Relaxed structures from a DFT study of NH2 adsorbed on Mo(110) precovered with 2.9 (CH3)3CN per nm²

They can include metastable forms and reference structures, such as a clean host or a free molecule. Learned potentials proposed many of the starting structures, and made any amorphous part.

A slab (C20H47Mo100N6), relaxed in rev-vdW-DF2 with the first 50 atoms held:
173
Lattice="13.6343 0 0 -4.5448 12.8545 0 0 0 25" pbc="T T F"
Mo 0 0 6
Mo 2.727 0 6
Mo 5.454 0 6
Mo 8.181 0 6
Mo 10.907 0 6
Mo -0.909 2.571 6
Mo 1.818 2.571 6
Mo 4.545 2.571 6
Mo 7.272 2.571 6
Mo 9.998 2.571 6
Mo -1.818 5.142 6
Mo 0.909 5.142 6
Mo 3.636 5.142 6
Mo 6.363 5.142 6
Mo 9.089 5.142 6
Mo -2.727 7.713 6
Mo 0 7.713 6
Mo 2.727 7.713 6
Mo 5.454 7.713 6
Mo 8.181 7.713 6
Mo -3.636 10.284 6
Mo -0.909 10.284 6
Mo 1.818 10.284 6
Mo 4.545 10.284 6
Mo 7.272 10.284 6
Mo 0.909 1.286 8.226
Mo 3.636 1.286 8.226
Mo 6.363 1.286 8.226
Mo 9.089 1.286 8.226
Mo 11.816 1.286 8.226
Mo 0 3.856 8.226
Mo 2.727 3.856 8.226
Mo 5.454 3.856 8.226
Mo 8.181 3.856 8.226
Mo 10.907 3.856 8.226
Mo -0.909 6.427 8.226
Mo 1.818 6.427 8.226
Mo 4.545 6.427 8.226
Mo 7.272 6.427 8.226
Mo 9.999 6.427 8.226
Mo -1.818 8.998 8.226
Mo 0.909 8.998 8.226
Mo 3.636 8.998 8.226
Mo 6.363 8.998 8.226
Mo 9.089 8.998 8.226
Mo -2.727 11.569 8.226
Mo 0 11.569 8.226
Mo 2.727 11.569 8.226
Mo 5.454 11.569 8.226
Mo 8.181 11.569 8.226
Mo -0.907 2.574 10.399
Mo 7.27 2.585 10.447
Mo 3.627 5.115 10.45
Mo 9.09 5.114 10.415
Mo 2.738 7.715 10.442
Mo -0.893 10.274 10.396
Mo 4.555 10.266 10.441
Mo 7.277 10.299 10.44
Mo 0.001 0.013 10.457
Mo 5.456 0.011 10.47
Mo 10.903 0.001 10.468
Mo 1.809 2.573 10.461
Mo 4.548 2.565 10.47
Mo 10.003 2.571 10.459
Mo 0.917 5.145 10.48
Mo 6.356 5.134 10.47
Mo 11.814 5.131 10.476
Mo 0.014 7.717 10.474
Mo 5.447 7.717 10.466
Mo 8.188 7.716 10.475
Mo 10.907 7.702 10.47
Mo -3.625 10.28 10.463
Mo 1.816 10.283 10.457
Mo -1.806 12.846 10.463
Mo 3.64 12.85 10.477
Mo 7.374 6.432 12.53
Mo 6.35 1.192 12.633
Mo 0.894 1.27 12.577
Mo 3.6 1.293 12.648
Mo 9.024 1.318 12.645
Mo 11.836 1.311 12.623
Mo 0.001 3.805 12.649
Mo 2.789 3.837 12.645
Mo 10.9 3.882 12.582
Mo -0.905 6.424 12.607
Mo 4.566 6.462 12.646
Mo -1.795 9.021 12.643
Mo 0.906 8.965 12.589
Mo 3.615 9.013 12.626
Mo -0.028 11.514 12.627
Mo 2.801 11.499 12.575
Mo 8.237 11.508 12.583
Mo -2.715 11.558 12.572
Mo 8.2 3.811 12.661
Mo 5.466 3.949 12.667
Mo 1.806 6.398 12.663
Mo 10.014 6.432 12.656
Mo 6.367 9.032 12.667
Mo 9.073 9.015 12.655
Mo 5.498 11.613 12.673
N 4.922 0.268 13.934
N 10.442 0.43 13.94
N 5.014 8.065 13.947
N 10.477 8.054 13.942
N 1.372 4.743 13.95
N 6.855 3.96 14.351
H 6.831 4.8 14.936
H 6.909 3.153 14.977
H 2.253 11.778 15.288
C 4.95 0.072 15.415
C 10.578 0.509 15.428
H 11.286 2.576 15.392
C 1.316 4.635 15.444
H -1.328 6.787 15.438
C 10.515 7.998 15.434
C 5.021 8.142 15.441
H 0.785 10.772 15.396
H 12.764 0.511 15.468
H 2.297 2.697 15.505
H -0.143 3.023 15.457
H 2.834 8.3 15.512
H 3.686 9.851 15.522
H 6.172 9.991 15.477
H 7.495 11.74 15.466
H -1.453 11.799 15.47
H 9.529 2.416 15.603
H 3.425 4.075 15.572
H -0.872 4.646 15.556
H 9.985 5.882 15.562
H 4.489 6.018 15.557
H 8.586 6.983 15.566
H -1.008 8.537 15.581
H 7.153 8.518 15.619
H 9.031 9.589 15.64
H 2.869 0.693 15.691
H 0.779 6.736 15.678
H -2.921 10.149 15.69
H 4.854 11.558 15.743
H 8.468 0.214 15.805
H 6.606 1.421 15.784
H 4.996 2.217 15.79
H 2.51 6.386 15.842
C 1.258 11.699 15.762
C 10.502 1.976 15.879
C 2.444 3.707 15.915
C -0.02 4.032 15.888
H 6.202 6.381 15.882
C 9.617 6.855 15.932
C -1.687 7.727 15.894
C 3.721 8.818 15.901
C 6.205 8.985 15.921
C -1.021 12.699 15.937
C 7.381 12.766 15.859
C 5.17 6.737 16.036
C 10.039 9.339 16.006
C 5.549 1.314 16.085
C 1.507 6.014 16.072
C 4.879 12.602 16.082
H 1.404 11.614 16.852
H 10.629 2.048 16.971
H 2.458 3.643 17.016
H -0.057 3.945 16.987
H 9.601 6.827 17.034
H -1.635 7.617 16.99
H 3.663 8.85 17.001
H 6.195 9.085 17.019
H -1.013 12.561 17.03
H 7.459 12.727 16.957
H 4.978 6.744 17.121
H 10.016 9.303 17.107
H 5.519 1.219 17.182
H 1.401 5.964 17.169
H 4.974 12.613 17.18

A slab (C20H47Mo100N6), relaxed in rev-vdW-DF2 with the first 50 atoms held:
173
Lattice="13.6343 0 0 -4.5448 12.8545 0 0 0 25" pbc="T T F"
Mo 0 0 6
Mo 2.727 0 6
Mo 5.454 0 6
Mo 8.181 0 6
Mo 10.907 0 6
Mo -0.909 2.571 6
Mo 1.818 2.571 6
Mo 4.545 2.571 6
Mo 7.272 2.571 6
Mo 9.998 2.571 6
Mo -1.818 5.142 6
Mo 0.909 5.142 6
Mo 3.636 5.142 6
Mo 6.363 5.142 6
Mo 9.089 5.142 6
Mo -2.727 7.713 6
Mo 0 7.713 6
Mo 2.727 7.713 6
Mo 5.454 7.713 6
Mo 8.181 7.713 6
Mo -3.636 10.284 6
Mo -0.909 10.284 6
Mo 1.818 10.284 6
Mo 4.545 10.284 6
Mo 7.272 10.284 6
Mo 0.909 1.286 8.226
Mo 3.636 1.286 8.226
Mo 6.363 1.286 8.226
Mo 9.089 1.286 8.226
Mo 11.816 1.286 8.226
Mo 0 3.856 8.226
Mo 2.727 3.856 8.226
Mo 5.454 3.856 8.226
Mo 8.181 3.856 8.226
Mo 10.907 3.856 8.226
Mo -0.909 6.427 8.226
Mo 1.818 6.427 8.226
Mo 4.545 6.427 8.226
Mo 7.272 6.427 8.226
Mo 9.999 6.427 8.226
Mo -1.818 8.998 8.226
Mo 0.909 8.998 8.226
Mo 3.636 8.998 8.226
Mo 6.363 8.998 8.226
Mo 9.089 8.998 8.226
Mo -2.727 11.569 8.226
Mo 0 11.569 8.226
Mo 2.727 11.569 8.226
Mo 5.454 11.569 8.226
Mo 8.181 11.569 8.226
Mo 4.556 2.592 10.418
Mo 9.983 2.6 10.401
Mo 0.879 5.133 10.445
Mo 6.358 5.127 10.439
Mo -0.002 7.713 10.442
Mo -3.632 10.286 10.383
Mo 1.812 10.271 10.447
Mo 4.54 10.306 10.44
Mo 2.731 0.01 10.464
Mo 10.899 0.018 10.456
Mo 1.824 2.566 10.458
Mo 7.272 2.578 10.47
Mo 12.712 2.572 10.466
Mo -1.819 5.149 10.482
Mo 3.627 5.138 10.456
Mo 9.09 5.144 10.487
Mo -2.723 7.712 10.486
Mo 2.722 7.71 10.465
Mo 5.448 7.721 10.478
Mo 8.184 7.698 10.469
Mo -0.914 10.281 10.466
Mo 7.277 10.286 10.458
Mo -4.536 12.851 10.466
Mo 0.905 12.853 10.485
Mo 3.637 12.851 10.462
Mo 3.629 1.28 12.64
Mo 6.248 1.276 12.563
Mo 9.094 1.297 12.624
Mo 11.805 1.276 12.557
Mo 0.041 3.831 12.626
Mo 10.867 3.846 12.646
Mo 2.742 3.853 12.56
Mo 1.8 6.436 12.619
Mo 4.601 6.398 12.65
Mo 7.257 6.515 12.621
Mo -1.828 8.996 12.589
Mo 0.835 9.027 12.593
Mo 6.297 9.076 12.6
Mo 9.137 9.07 12.614
Mo 0.062 11.522 12.63
Mo -2.756 11.555 12.63
Mo 5.455 11.55 12.634
Mo 8.183 11.576 12.57
Mo 0.883 1.297 12.66
Mo 8.178 3.792 12.667
Mo 5.439 3.912 12.655
Mo -0.925 6.399 12.692
Mo 9.951 6.468 12.692
Mo 3.61 8.972 12.662
Mo 2.724 11.554 12.672
N 2.288 0.274 13.929
N -1.338 4.717 13.949
N 3.203 7.337 13.937
N 8.571 7.541 13.947
N 4.099 12.57 13.934
N 6.79 3.832 14.347
H 6.72 4.66 14.942
H 6.806 3.015 14.96
H 6.56 8.915 15.042
H 2.041 5.329 15.313
H 0.889 7.781 15.25
H 8.002 9.957 15.266
H -0.146 12.111 15.256
C 2.434 0.185 15.414
H 10.357 3.448 15.432
C -1.417 4.585 15.438
C 3.013 7.293 15.418
C 8.414 7.816 15.411
H -1.491 10.941 15.445
C 4.081 12.633 15.427
H 6.953 1.144 15.519
H 3.96 1.741 15.536
H 8.561 1.956 15.508
H 12.602 2.441 15.474
H 10.143 5.21 15.468
H 10.248 8.983 15.544
H 1.943 9.185 15.518
H 10.674 0.518 15.582
H 0.438 3.444 15.556
C 7.507 9.036 15.61
H 3.645 10.526 15.607
H 2.199 11.563 15.638
H 5.993 11.599 15.612
H 2.295 2.348 15.683
H 3.776 5.267 15.652
H 6.784 6.421 15.66
H -1.283 6.752 15.669
H -3.85 11.753 15.663
H 0.329 0.635 15.777
C 1.782 8.132 15.793
H 4.484 8.866 15.76
C -1.115 11.926 15.765
C 7.994 1.092 15.891
C -0.609 3.366 15.895
C 10.759 4.386 15.854
C 2.853 5.83 15.865
H 5.113 7.219 15.924
C 2.964 1.52 15.958
H 8.385 5.704 15.987
H 0.237 5.882 15.954
H 10.451 7.268 15.967
C 9.773 8.125 16.049
C 3.246 11.477 15.976
C 5.519 12.534 15.955
C -3.475 12.719 16.039
C -0.846 5.839 16.103
C 7.774 6.607 16.104
C 4.246 7.859 16.123
H 7.23 9.158 16.671
H -0.921 11.895 16.849
H 2.64 5.772 16.945
H 1.575 8.081 16.874
H 7.965 1.144 16.991
H -0.614 3.291 16.995
H 10.662 4.349 16.952
H 3.05 1.483 17.056
H 9.647 8.368 17.117
H 3.26 11.465 17.078
H 5.526 12.548 17.057
H -3.394 12.666 17.137
H -1.045 5.833 17.188
H 7.636 6.8 17.179
H 4.083 7.904 17.212

A slab (C20H47Mo100N6), relaxed in rev-vdW-DF2 with the first 50 atoms held:
173
Lattice="13.6343 0 0 -4.5448 12.8545 0 0 0 25" pbc="T T F"
Mo 0 0 6
Mo 2.727 0 6
Mo 5.454 0 6
Mo 8.181 0 6
Mo 10.907 0 6
Mo -0.909 2.571 6
Mo 1.818 2.571 6
Mo 4.545 2.571 6
Mo 7.272 2.571 6
Mo 9.998 2.571 6
Mo -1.818 5.142 6
Mo 0.909 5.142 6
Mo 3.636 5.142 6
Mo 6.363 5.142 6
Mo 9.089 5.142 6
Mo -2.727 7.713 6
Mo 0 7.713 6
Mo 2.727 7.713 6
Mo 5.454 7.713 6
Mo 8.181 7.713 6
Mo -3.636 10.284 6
Mo -0.909 10.284 6
Mo 1.818 10.284 6
Mo 4.545 10.284 6
Mo 7.272 10.284 6
Mo 0.909 1.286 8.226
Mo 3.636 1.286 8.226
Mo 6.363 1.286 8.226
Mo 9.089 1.286 8.226
Mo 11.816 1.286 8.226
Mo 0 3.856 8.226
Mo 2.727 3.856 8.226
Mo 5.454 3.856 8.226
Mo 8.181 3.856 8.226
Mo 10.907 3.856 8.226
Mo -0.909 6.427 8.226
Mo 1.818 6.427 8.226
Mo 4.545 6.427 8.226
Mo 7.272 6.427 8.226
Mo 9.999 6.427 8.226
Mo -1.818 8.998 8.226
Mo 0.909 8.998 8.226
Mo 3.636 8.998 8.226
Mo 6.363 8.998 8.226
Mo 9.089 8.998 8.226
Mo -2.727 11.569 8.226
Mo 0 11.569 8.226
Mo 2.727 11.569 8.226
Mo 5.454 11.569 8.226
Mo 8.181 11.569 8.226
Mo 9.979 2.593 10.429
Mo 0.917 5.121 10.411
Mo -2.719 7.732 10.434
Mo 8.19 7.687 10.444
Mo 4.553 10.294 10.448
Mo -4.528 12.847 10.449
Mo -1.797 12.848 10.393
Mo 10.903 0.008 10.459
Mo 1.822 2.57 10.461
Mo 4.551 2.574 10.481
Mo 7.269 2.562 10.454
Mo 12.703 2.584 10.459
Mo -1.815 5.144 10.477
Mo 3.644 5.136 10.484
Mo 6.383 5.136 10.454
Mo 9.096 5.137 10.478
Mo 0.003 7.706 10.46
Mo 2.722 7.715 10.473
Mo 5.452 7.72 10.461
Mo -0.91 10.298 10.454
Mo 1.818 10.272 10.451
Mo 7.289 10.265 10.459
Mo 9.992 10.279 10.463
Mo 0.911 12.835 10.471
Mo 3.637 12.849 10.476
Mo 11.829 1.243 12.541
Mo 0.914 1.262 12.541
Mo -0.917 6.456 12.547
Mo 3.618 1.253 12.636
Mo 6.382 1.306 12.578
Mo 1.838 6.43 12.632
Mo 4.627 6.361 12.592
Mo 7.258 6.431 12.627
Mo -1.76 8.952 12.586
Mo 0.88 9.047 12.632
Mo 6.352 8.984 12.579
Mo 5.509 11.505 12.617
Mo -2.69 11.58 12.622
Mo 0.023 11.582 12.598
Mo 8.169 11.588 12.643
Mo 9.087 1.292 12.651
Mo 0.007 3.835 12.652
Mo 5.418 3.82 12.702
Mo 8.202 3.846 12.674
Mo 10.961 3.818 12.681
Mo 2.663 3.897 12.651
Mo 10.003 6.455 12.658
Mo 3.626 8.974 12.668
Mo 9.122 9.013 12.652
Mo 2.77 11.588 12.677
N 2.177 8.057 13.94
N 9.57 10.666 13.934
N 3.954 2.861 13.957
N 8.657 5.478 13.951
N 4.243 12.495 13.952
N -1.304 3.819 14.389
H 12.439 2.99 14.983
H -1.346 4.64 15.001
H 9.871 1.697 15.349
H 11.024 0.339 15.397
H 3.476 0.556 15.395
C 3.857 2.706 15.444
C 8.662 5.553 15.447
H 1.412 5.875 15.372
H 9.893 7.354 15.436
C 2.086 7.955 15.426
H -2.44 9.095 15.392
C 9.708 10.701 15.422
C 4.389 12.582 15.437
H 5.194 0.988 15.514
H 1.705 2.335 15.457
H 0.092 7.073 15.456
H 7.279 7.244 15.489
H -1.744 10.735 15.465
H 5.684 10.843 15.536
H -3.203 12.758 15.46
H 7.37 1.213 15.634
H 7.974 3.492 15.636
H 2.147 4.051 15.599
H 6.494 5.656 15.569
H 3.818 6.663 15.569
H 2.11 10.134 15.64
H 8.669 12.606 15.642
H 10.809 5.857 15.696
H 4.216 8.388 15.705
H 8.555 8.873 15.68
H 0.494 9.416 15.667
C 10.063 0.707 15.792
C 4.187 1.267 15.85
H 5.866 3.446 15.782
H 9.736 3.702 15.78
C 1.108 6.836 15.818
C -2.571 10.103 15.829
H 7.598 10.361 15.795
H 3.971 10.474 15.778
H 2.255 12.385 15.802
C 2.431 3.033 15.904
H 4.601 4.702 15.851
C 7.365 6.229 15.909
C 9.865 6.372 15.931
C -4.001 12.152 15.918
C 7.622 0.221 16.045
C 8.764 4.146 16.038
C 3.475 7.625 15.987
C 1.536 9.27 15.996
C 4.753 11.207 15.999
C 4.84 3.662 16.116
C 8.563 9.905 16.054
H 10.146 0.821 16.885
H 4.136 1.153 16.946
H 1.074 6.719 16.913
H -2.492 10.015 16.925
H 2.36 2.964 17.002
H 7.333 6.304 17.009
H 9.817 6.529 17.021
H -3.89 12.19 17.014
H 7.697 0.307 17.141
H 8.672 4.176 17.137
H 3.452 7.539 17.085
H 1.556 9.254 17.098
H 4.896 11.258 17.091
H 4.802 3.563 17.213
H 8.662 9.88 17.152

A slab (C20H47Mo100N6), relaxed in rev-vdW-DF2 with the first 50 atoms held:
173
Lattice="13.6343 0 0 -4.5448 12.8545 0 0 0 25" pbc="T T F"
Mo 0 0 6
Mo 2.727 0 6
Mo 5.454 0 6
Mo 8.181 0 6
Mo 10.907 0 6
Mo -0.909 2.571 6
Mo 1.818 2.571 6
Mo 4.545 2.571 6
Mo 7.272 2.571 6
Mo 9.998 2.571 6
Mo -1.818 5.142 6
Mo 0.909 5.142 6
Mo 3.636 5.142 6
Mo 6.363 5.142 6
Mo 9.089 5.142 6
Mo -2.727 7.713 6
Mo 0 7.713 6
Mo 2.727 7.713 6
Mo 5.454 7.713 6
Mo 8.181 7.713 6
Mo -3.636 10.284 6
Mo -0.909 10.284 6
Mo 1.818 10.284 6
Mo 4.545 10.284 6
Mo 7.272 10.284 6
Mo 0.909 1.286 8.226
Mo 3.636 1.286 8.226
Mo 6.363 1.286 8.226
Mo 9.089 1.286 8.226
Mo 11.816 1.286 8.226
Mo 0 3.856 8.226
Mo 2.727 3.856 8.226
Mo 5.454 3.856 8.226
Mo 8.181 3.856 8.226
Mo 10.907 3.856 8.226
Mo -0.909 6.427 8.226
Mo 1.818 6.427 8.226
Mo 4.545 6.427 8.226
Mo 7.272 6.427 8.226
Mo 9.999 6.427 8.226
Mo -1.818 8.998 8.226
Mo 0.909 8.998 8.226
Mo 3.636 8.998 8.226
Mo 6.363 8.998 8.226
Mo 9.089 8.998 8.226
Mo -2.727 11.569 8.226
Mo 0 11.569 8.226
Mo 2.727 11.569 8.226
Mo 5.454 11.569 8.226
Mo 8.181 11.569 8.226
Mo 0.002 0.003 10.444
Mo 1.822 2.551 10.443
Mo 4.523 2.593 10.421
Mo 9.995 2.58 10.388
Mo 0.019 7.718 10.426
Mo 5.451 7.726 10.394
Mo 1.8 10.275 10.425
Mo 9.971 10.274 10.442
Mo 5.447 0.001 10.48
Mo 10.912 0.005 10.48
Mo 7.263 2.581 10.475
Mo 12.72 2.57 10.466
Mo 0.914 5.14 10.488
Mo 3.636 5.136 10.478
Mo 6.363 5.148 10.475
Mo 9.11 5.131 10.46
Mo -1.809 5.153 10.463
Mo -2.713 7.704 10.457
Mo 2.736 7.706 10.464
Mo 8.172 7.715 10.466
Mo -0.92 10.288 10.463
Mo 4.543 10.284 10.476
Mo 7.272 10.292 10.485
Mo -1.821 12.848 10.469
Mo 3.639 12.84 10.463
Mo 7.264 6.471 12.52
Mo 0.848 1.316 12.594
Mo 6.296 1.3 12.56
Mo 9.11 1.325 12.633
Mo 11.803 1.276 12.581
Mo 0.059 3.81 12.59
Mo 10.854 3.832 12.631
Mo 9.992 6.443 12.635
Mo 4.554 6.486 12.643
Mo -1.804 9.002 12.558
Mo 0.908 9.003 12.563
Mo 3.646 9.011 12.563
Mo 9.158 8.986 12.623
Mo -2.729 11.581 12.628
Mo 3.627 1.311 12.659
Mo 8.188 3.804 12.662
Mo 2.752 3.864 12.689
Mo 5.482 3.857 12.68
Mo -0.897 6.401 12.661
Mo 1.778 6.452 12.656
Mo 6.361 9.006 12.663
Mo 0.036 11.55 12.662
Mo 2.688 11.578 12.66
Mo 5.406 11.599 12.676
Mo 8.169 11.552 12.688
N 11.351 5.401 13.927
N -1.369 12.549 13.931
N 4.008 12.632 13.942
N 3.218 5.495 13.957
N 7.801 9.877 13.953
N 6.854 4.048 14.359
H 6.828 4.936 14.87
H 6.658 1.183 15.135
H 6.9 3.3 15.056
H 0.865 0.186 15.201
H -0.328 4.14 15.23
H 1.888 1.625 15.416
C 11.437 5.266 15.411
C 7.8 9.768 15.446
C -1.541 12.617 15.414
C 3.842 12.737 15.423
H 8.197 2.025 15.54
H 11.864 3.124 15.467
C 3.272 5.572 15.453
H 5.346 6.262 15.506
H 1.703 7.08 15.542
H 4.13 7.563 15.515
H 8.431 7.688 15.486
H 6.146 8.387 15.518
H 9.779 8.854 15.488
H -2.416 10.612 15.468
H 2.13 11.379 15.48
H 4.357 1.457 15.608
H 9.633 4.058 15.591
H -0.657 6.809 15.558
H 5.644 10.084 15.56
H 7.773 11.953 15.607
C 1.744 0.58 15.737
H 10.282 0.912 15.698
H 2.758 3.482 15.737
H 4.51 3.795 15.677
H 1.123 5.399 15.701
H 9.346 5.809 15.722
H 3.688 10.577 15.729
C 7.577 1.14 15.751
C -1.296 4.074 15.764
H -2.312 7.405 15.792
H -0.677 10.656 15.788
C 4.357 6.554 15.895
C 8.767 8.661 15.878
C 6.402 9.378 15.921
H 9.345 11.201 15.926
H 5.828 12.007 15.918
H 0.571 12.721 15.884
C 4.209 0.459 16.05
C 3.548 4.186 16.04
C 10.04 5 15.992
C 1.929 6.089 15.974
C -1.634 6.566 16.003
C -1.625 11.188 15.972
C 3.12 11.49 15.956
C 9.752 0.033 16.098
C 8.267 11.086 16.07
H 1.523 0.576 16.817
H 7.275 1.157 16.811
H -1.083 4.04 16.845
H 4.415 6.6 16.995
H 8.822 8.604 16.978
H 6.353 9.332 17.022
H 2.98 11.557 17.047
H 4.058 0.573 17.136
H 3.573 4.229 17.141
H 10.091 4.929 17.091
H 1.952 6.186 17.072
H -1.51 6.477 17.095
H -1.823 11.2 17.056
H 9.63 0.153 17.187
H 8.064 11.101 17.154
